Relaxed surfaces of Ta4Ti3Ca3NaNbGd4O28 (P1)

Miller indices refer to the conventional cell with roughly a = 7.2 Å, b = 7.4 Å, c = 10.3 Å, alpha = 90.0°, beta = 89.4°, gamma = 90.0°. A slab's termination, or an adsorbate's site, needn't be the most stable one. Unless it was free, the lattice is the bulk crystal's, which may come from another functional.

A (011) slab (6 Ca, 8 Gd, 2 Na, 2 Nb, 56 O, 8 Ta and 6 Ti atoms), relaxed in r2SCAN with the first 38 atoms held:
88
Lattice="7.2273 0 0 -0.097 12.6805 0 0 0 27.449" pbc="T T F"
Ta 1.868 1.112 11.848
Gd 5.473 1.069 11.775
Ta 0.004 4.293 11.803
Ti 3.618 4.301 11.773
Gd 1.755 7.499 11.815
Ta 5.366 7.494 11.794
Ti 3.513 10.618 11.816
Ti 7.126 10.656 11.764
O 5.412 3.693 12.233
O 3.972 6.175 12.191
O 6.839 6.203 12.156
O 1.767 10.04 12.222
O 0.297 12.527 12.196
O 3.217 12.523 12.208
O 0.39 4.028 13.713
O 3.251 4.067 13.694
O 5.342 7.998 13.69
O 3.915 10.427 13.718
O 6.838 10.418 13.708
O 1.858 1.568 13.755
O 5.467 1.204 14.01
O 1.837 7.569 13.998
Gd 1.75 9.621 14.744
Ca 0.056 0.125 14.81
Ca 3.665 0.117 14.811
Nb 1.889 3.303 14.846
Gd 5.485 3.287 14.826
Na 0.005 6.453 14.81
Ca 3.618 6.463 14.809
Ta 5.379 9.644 14.771
O 5.391 5.33 15.596
O 1.763 11.694 15.584
O 5.374 11.324 15.849
O 0.39 2.481 15.872
O 3.317 2.472 15.88
O 1.889 4.911 15.914
O 3.973 8.827 15.89
O 6.837 8.871 15.881
O 0.436 11.892 7.678
O 6.856 5.947 7.754
O 3.85 6.111 7.86
O 3.363 12.482 7.91
O 1.901 3.29 8.201
O 5.361 9.605 8.23
Gd 1.73 5.251 8.728
Ta 5.367 5.576 8.788
Gd 5.504 11.633 8.788
Nb 1.865 11.888 8.814
Ca 3.665 8.483 8.94
Ca 3.531 2.116 8.957
Na 0.127 2.24 8.989
Ca 7.112 8.596 8.986
O 5.493 1.104 9.621
O 1.742 7.497 9.606
O 5.424 7.134 9.837
O 1.785 0.749 9.89
O 4.112 4.418 9.914
O 6.768 4.493 9.92
O 3.076 10.685 9.877
O 0.363 10.797 9.973
O 3.265 2.4 11.44
O 1.826 4.92 11.356
O 3.923 8.725 11.426
O 6.827 8.731 11.446
O 5.344 11.234 11.371
O 0.406 2.394 11.517
O 3.951 0.326 17.393
O 7.011 0.322 17.412
O 5.473 2.748 17.466
O 3.35 6.664 17.474
Ti 0.112 2.256 17.645
O 0.315 6.669 17.591
O 1.807 9.008 17.612
Ti 3.602 2.24 17.661
Gd 5.433 5.325 17.74
Ti 3.679 8.588 17.67
Ta 7.139 8.583 17.691
Gd 1.774 11.912 17.757
Ta 1.878 5.406 18.141
Ta 5.367 11.808 18.054
O 1.87 1.622 18.205
O 0.373 4.039 18.223
O 3.368 4.04 18.238
O 3.938 10.391 18.208
O 5.409 8.004 18.317
O 6.905 10.43 18.269
O 5.337 12.518 19.649
O 1.9 6.001 19.778

A (011) slab (6 Ca, 8 Gd, 2 Na, 2 Nb, 56 O, 8 Ta and 6 Ti atoms, net moment 2 μB), relaxed in r2SCAN with the first 36 atoms held:
88
Lattice="7.2273 0 0 -0.097 12.6805 0 0 0 25.9312" pbc="T T F"
O 4.013 0.369 11.382
O 6.934 0.371 11.391
O 5.469 2.857 11.37
O 0.392 6.693 11.439
O 3.259 6.72 11.403
O 1.815 9.211 11.36
Ti 3.61 2.236 11.82
Ti -0.004 2.275 11.769
Gd 5.474 5.368 11.78
Ta 0.004 8.593 11.807
Ti 3.618 8.6 11.777
Gd 1.756 11.799 11.82
Ta 5.366 11.794 11.798
Ta 1.869 5.411 11.852
O 1.864 1.659 12.226
O 0.394 4.145 12.2
O 3.315 4.141 12.212
O 5.412 7.992 12.237
O 3.972 10.474 12.195
O 6.839 10.502 12.161
O 4.012 2.045 13.723
O 6.935 2.036 13.713
O 0.39 8.327 13.717
O 3.251 8.366 13.698
O 5.342 12.298 13.694
O 1.858 5.867 13.759
O 5.467 5.503 14.014
O 1.838 11.868 14.002
Gd 1.848 1.239 14.748
Ta 5.476 1.262 14.775
Ca 0.056 4.424 14.814
Ca 3.665 4.416 14.815
Gd 5.485 7.586 14.83
Na 0.005 10.752 14.814
Ca 3.618 10.762 14.814
Nb 1.889 7.602 14.851
O 0.271 3.947 7.874
O 3.41 4.077 7.929
O 5.203 7.899 7.859
O 6.915 10.43 7.899
O 3.731 10.457 7.947
O 1.871 1.47 7.981
Na 6.967 6.283 8.143
O 5.45 1.305 8.186
O 1.687 7.458 8.182
Nb 1.835 3.227 8.592
Ta 5.314 9.586 8.581
Ca 0.067 0.113 8.819
Ca 3.616 0.09 8.83
Ca 3.583 6.311 8.793
Gd 1.666 9.68 8.827
Gd 5.453 3.246 8.931
O 5.434 5.269 9.629
O 1.726 11.696 9.7
O 0.417 2.477 10.038
O 1.9 4.885 10.05
O 6.782 8.873 10.005
O 5.366 11.327 9.966
O 3.295 2.476 10.062
O 4.025 8.852 10.063
O 1.825 3.332 15.945
O 4.015 0.514 16.017
O 7.012 0.463 16.034
O 5.533 3.007 15.964
O 0.289 6.744 16.025
O 3.38 6.854 15.984
O 1.878 9.331 16.013
O 5.396 9.613 15.967
O 4.012 4.672 17.669
Ta 5.417 3.364 17.797
Ti 0.066 6.643 17.832
Ta 1.915 9.683 17.829
O 3.287 11.043 17.807
Ta 0.054 0.3 17.869
Ti 3.855 0.339 17.879
Ti 3.527 6.652 17.869
O 5.462 7.175 17.932
O 1.898 0.866 17.993
Gd 1.893 3.495 18.023
O 6.8 4.717 18.029
Gd 5.431 9.647 18.027
O 0.509 11.083 18.086
O 1.811 5.956 18.419
O 0.437 8.476 18.394
O 6.898 2.141 18.457
O 4.054 2.25 18.586
O 3.28 8.552 18.575
O 5.49 12.324 18.556

A (100) slab (6 Ca, 8 Gd, 2 Na, 2 Nb, 56 O, 8 Ta and 6 Ti atoms), relaxed in r2SCAN with the first 40 atoms held:
88
Lattice="7.3844 0 0 0.0018 10.3103 0 0 0 30.5697" pbc="T T F"
O 2.255 6.554 12.02
O 5.134 6.553 12.019
O 1.417 9.121 12.051
O 5.968 9.119 12.053
O 3.691 1.494 13.446
O 3.696 8.524 13.427
O 0.004 0.867 13.473
Gd 1.875 2.708 13.528
Gd 5.488 2.735 13.516
O 7.383 3.926 13.498
O 3.694 4.538 13.495
O 0.004 7.078 13.473
Ta 1.862 7.831 13.458
Ta 5.533 7.816 13.471
O 2.263 6.585 14.94
O 5.12 6.583 14.941
O 1.404 9.106 14.919
O 5.986 9.105 14.917
Ti 3.678 5.26 15.243
Ta 0.003 0.146 15.299
Na 3.706 0.141 15.299
Ca 0.022 5.285 15.302
O 2.257 3.992 15.648
O 1.402 1.477 15.672
O 5.982 1.479 15.674
O 5.119 3.994 15.653
Ta 5.572 2.776 17.139
O 0.004 3.515 17.121
O 3.692 6.044 17.103
O 0.004 6.657 17.094
Gd 1.882 7.873 17.074
Gd 5.498 7.854 17.07
O 3.697 9.088 17.145
O 0.002 9.71 17.117
O 3.705 2.055 17.166
Nb 1.902 2.741 17.159
O 1.409 1.462 18.533
O 5.969 1.464 18.542
O 2.258 4.031 18.576
O 5.126 4.032 18.573
O 1.452 9.1 7.818
O 5.933 9.074 7.822
Na 3.686 0.129 8.086
Ta 7.372 10.175 8.191
O 1.344 1.475 8.431
O 6.045 1.465 8.421
O 3.7 2.403 9.507
O 3.693 6.222 9.809
Gd 1.898 7.837 9.804
Gd 5.486 7.827 9.822
Nb 1.781 2.539 9.921
Ta 5.614 2.548 9.926
O 7.381 3.409 9.852
O 0.004 6.78 9.954
O 3.694 9.149 9.976
O 7.383 9.697 9.981
O 2.253 4.014 11.177
O 5.136 4.006 11.183
O 1.518 1.362 11.329
O 5.865 1.361 11.328
Ti 3.689 5.347 11.405
Ca 0.011 5.259 11.557
Ca 3.698 10.295 11.817
Ti 7.378 10.305 11.791
Ca 0.016 5.246 18.796
Ti 3.695 5.242 18.794
Ca 3.71 0.19 19.033
O 2.183 6.626 19.214
O 5.202 6.624 19.215
Ti 7.374 0.326 19.281
O 1.408 9.31 19.595
O 5.972 9.314 19.607
O 3.691 1.728 20.635
O 3.691 4.681 20.616
O 0.001 4.213 20.707
Ta 1.931 7.759 20.669
Ta 5.452 7.756 20.673
O 3.692 8.607 20.748
O 0.002 1.296 20.806
Gd 1.854 2.858 20.798
Gd 5.53 2.86 20.787
O 7.384 7.425 20.998
O 2.263 6.71 22.199
O 5.121 6.713 22.204
Ti 3.691 5.106 22.394
Ca 7.381 5.483 22.469
O 2.22 4.095 22.727
O 5.166 4.1 22.723

A (101) slab (6 Ca, 8 Gd, 2 Na, 2 Nb, 56 O, 8 Ta and 6 Ti atoms), relaxed in r2SCAN with the first 38 atoms held:
88
Lattice="7.3844 0 0 0.0016 12.5352 0 0 0 27.3308" pbc="T T F"
Ca 0.021 0.092 11.747
Ti 3.678 0.105 11.684
Ta 1.861 3.235 11.708
Ta 5.533 3.216 11.71
Ca 3.713 6.363 11.745
Ti 7.369 6.355 11.74
Nb 1.903 9.478 11.797
Ta 5.573 9.518 11.801
O 3.696 3.82 12.082
O 2.263 1.362 12.2
O 5.12 1.36 12.2
O 1.411 7.64 12.183
O 5.971 7.637 12.191
O 0.006 10.133 12.212
O 1.404 3.434 13.636
O 5.986 3.435 13.634
O 0.005 5.961 13.649
O 2.259 9.715 13.699
O 5.127 9.717 13.697
O 3.693 12.209 13.656
O 0.004 0.18 14.002
O 3.692 6.489 13.989
Gd 1.882 1.185 14.687
Gd 5.498 1.171 14.672
Ta 0.005 4.319 14.725
Na 3.707 4.315 14.723
Ca 0.019 10.581 14.72
Ti 3.699 10.635 14.691
Gd 1.877 7.433 14.755
Gd 5.49 7.462 14.762
O 3.697 2.137 15.445
O 0.001 8.445 15.434
O 2.256 11.446 15.741
O 5.135 11.445 15.74
O 0.001 2.661 15.78
O 1.404 5.191 15.798
O 5.984 5.192 15.801
O 3.695 8.947 15.784
O 6.456 7.391 7.628
O 2.318 1.291 7.846
O 3.697 3.947 7.9
O 7.38 10.262 7.902
O 3.701 10.692 8.139
O 0.066 4.354 8.2
Ti 3.487 2.33 8.711
Gd 5.622 5.379 8.773
Ta 7.242 8.59 8.772
Gd 1.924 11.666 8.795
Ca 0.117 2.268 8.903
Gd 1.923 5.211 8.933
Na 3.653 8.587 8.97
Gd 5.501 11.438 8.961
O 7.314 0.138 9.48
O 3.716 6.395 9.473
O 5.225 2.904 9.791
O 2.16 3.052 9.799
O 1.489 9.161 9.822
O 5.809 9.233 9.815
O 3.823 0.565 9.855
O 0.124 6.846 9.895
O 2.247 11.379 11.24
O 0.026 2.628 11.337
O 1.466 5.103 11.307
O 5.962 5.107 11.258
O 5.152 11.353 11.295
O 3.717 8.932 11.455
O 1.518 1.044 17.184
O 5.203 7.297 17.264
O 7.375 10.976 17.274
O 2.387 7.195 17.362
O 6.102 0.901 17.512
Ti 3.707 8.597 17.548
Ti 0.023 2.289 17.59
O 3.694 4.77 17.554
Nb 1.829 5.301 17.625
Ta 5.504 11.562 17.56
Ca 3.627 2.254 17.711
Ca 7.368 8.539 17.739
Ta 1.83 11.694 17.918
Ta 5.56 5.455 18.047
O 6.113 3.506 18.111
O 2.36 9.753 18.112
O 3.787 12.264 18.123
O 1.459 3.501 18.176
O 0.151 6.034 18.218
O 5.155 9.788 18.186
O 1.176 12.093 19.492
O 5.082 5.83 19.678

A (01-1) slab (6 Ca, 8 Gd, 2 Na, 2 Nb, 56 O, 8 Ta and 6 Ti atoms), relaxed in r2SCAN with the first 38 atoms held:
88
Lattice="7.2273 0 0 -0.0975 12.6826 0 0 0 27.4349" pbc="T T F"
Ti 3.513 2.014 11.775
Ti 7.126 2.075 11.795
Nb 1.791 5.172 11.828
Gd 5.387 5.186 11.806
Ti 3.521 8.404 11.783
Ta 7.134 8.373 11.786
Gd 1.653 11.603 11.774
Ta 5.281 11.586 11.804
O 3.915 0.151 12.207
O 6.837 0.158 12.195
O 5.372 2.64 12.218
O 0.292 6.479 12.15
O 3.154 6.509 12.18
O 1.717 8.996 12.228
O 0.297 2.268 13.705
O 3.217 2.256 13.705
O 1.792 4.679 13.694
O 3.874 8.611 13.693
O 6.741 8.653 13.708
O 5.276 11.106 13.742
O 5.294 5.115 13.988
O 1.666 11.475 14.007
Gd 5.376 3.06 14.727
Ta 1.771 3.006 14.791
Ca 3.52 6.225 14.808
Na 7.134 6.221 14.798
Gd 1.658 9.393 14.826
Ta 5.269 9.412 14.814
Ca 3.47 12.562 14.803
Ca 7.088 12.566 14.811
O 5.369 0.988 15.574
O 1.74 7.349 15.594
O 1.76 1.347 15.837
O 0.294 3.81 15.872
O 3.162 3.852 15.886
O 5.244 7.779 15.901
O 3.818 10.209 15.869
O 6.739 10.202 15.874
O 6.704 0.773 7.654
O 3.269 6.583 7.841
O 0.254 6.672 7.801
O 3.766 0.21 7.915
O 1.763 3.073 8.23
O 5.224 9.394 8.194
Gd 1.594 1.035 8.734
Gd 5.373 7.431 8.731
Ta 5.279 0.814 8.82
Ta 1.764 7.094 8.799
Ca 3.459 4.192 8.944
Ca 3.59 10.578 8.928
Ca 0.034 4.137 8.967
Na 7.007 10.435 8.964
O 5.374 5.184 9.603
O 1.631 11.58 9.619
O 1.733 5.545 9.846
O 4.057 1.996 9.882
O 0.362 8.208 9.909
O 3.022 8.257 9.916
O 5.356 11.939 9.864
O 6.743 1.875 9.964
O 1.782 1.449 11.371
O 3.211 3.944 11.433
O 0.302 3.958 11.435
O 5.305 7.766 11.353
O 3.872 10.291 11.427
O 6.72 10.289 11.514
O 3.768 6.024 17.438
O 0.124 12.361 17.44
O 3.185 12.355 17.431
O 6.827 6.022 17.549
O 1.662 9.944 17.464
O 5.32 3.696 17.611
Ti 3.534 10.432 17.65
Ta -0.011 4.107 17.679
Ti 3.454 4.112 17.667
Gd 1.698 7.337 17.732
Ti 7.019 10.424 17.651
Gd 5.371 0.766 17.752
Nb 1.773 0.884 18.096
Ta 5.258 7.284 18.092
O 3.192 2.306 18.218
O 3.766 8.643 18.234
O 6.763 8.646 18.225
O 5.267 11.056 18.203
O 0.209 2.262 18.271
O 1.719 4.691 18.314
O 1.783 0.217 19.685
O 5.232 6.643 19.716

A (010) slab (6 Ca, 8 Gd, 2 Na, 2 Nb, 56 O, 8 Ta and 6 Ti atoms), relaxed in r2SCAN with the first 31 atoms held:
88
Lattice="7.2273 0 0 -0.0973 10.3099 0 0 0 28.7421" pbc="T T F"
Gd 1.755 2.588 11.837
Ta 5.366 2.597 11.817
Gd 5.387 7.72 11.832
Nb 1.791 7.722 11.858
O 3.916 3.86 12.21
O 6.836 3.857 12.218
O 3.22 6.444 12.214
O 0.293 6.456 12.213
O 1.767 4.417 13.647
Ti 7.126 5.184 13.634
O 5.372 5.89 13.649
O 5.294 8.933 13.647
Ca 3.618 0.003 13.668
O 1.837 1.374 13.652
O 5.342 1.903 13.651
Ti 3.513 5.123 13.653
O 1.792 8.407 13.661
Na -0.093 10.303 13.662
O 3.915 3.86 15.089
O 6.838 3.858 15.075
O 3.217 6.443 15.081
O 0.297 6.454 15.074
Gd 5.376 7.692 15.444
Gd 1.75 2.607 15.453
Ta 5.379 2.611 15.488
Ta 1.771 7.685 15.528
O 3.973 1.295 15.923
O 6.837 1.336 15.941
O 0.294 8.968 15.939
O 3.162 9.011 15.926
Ta -0.093 10.298 17.344
O 3.89 3.517 7.422
O 3.256 6.781 7.428
O 7 3.662 7.739
O 0.138 6.652 7.737
Gd 1.871 2.507 8.176
Ta 5.401 2.767 8.211
Ta 1.745 7.536 8.217
Gd 5.262 7.795 8.172
O 6.731 1.225 8.365
O 0.41 9.083 8.363
O 4.087 1.269 8.583
O 3.053 9.037 8.587
Ca -0.039 5.163 9.668
O 1.823 3.76 9.849
O 5.314 6.543 9.848
Ta -0.089 10.299 9.767
Ti 3.62 0.004 9.852
O 1.802 0.844 9.869
O 5.317 3.529 9.93
O 1.821 6.766 9.921
O 5.335 9.463 9.87
Ca 3.564 5.159 10.166
O 6.796 1.38 11.191
O 0.342 8.932 11.192
O 3.958 1.328 11.346
O 3.176 8.977 11.346
Ti 3.62 0.009 17.292
O 1.815 0.744 17.331
O 5.373 3.343 17.314
O 1.762 3.802 17.279
Ca 3.572 5.149 17.289
Ca -0.047 5.154 17.275
O 5.373 6.506 17.277
O 1.763 6.95 17.316
O 5.317 9.56 17.337
O 3.989 1.282 18.716
O 6.81 1.32 18.723
O 0.325 8.993 18.741
O 3.139 9.036 18.733
Gd 1.766 2.387 19.185
Gd 5.371 7.917 19.196
Ta 5.361 2.477 19.338
Nb 1.786 7.859 19.385
O 3.79 3.828 19.571
O 6.959 3.817 19.602
O 0.157 6.496 19.623
O 3.369 6.48 19.587
Ti -0.048 5.154 20.781
Ti 3.572 5.151 20.771
O 1.829 1.259 20.866
O 5.299 9.043 20.877
Ca 3.64 0.034 20.995
O 5.287 1.879 21.027
O 1.864 8.409 21.058
Na 7.178 0.07 21.183
O 1.769 4.935 21.335
O 5.37 5.357 21.351
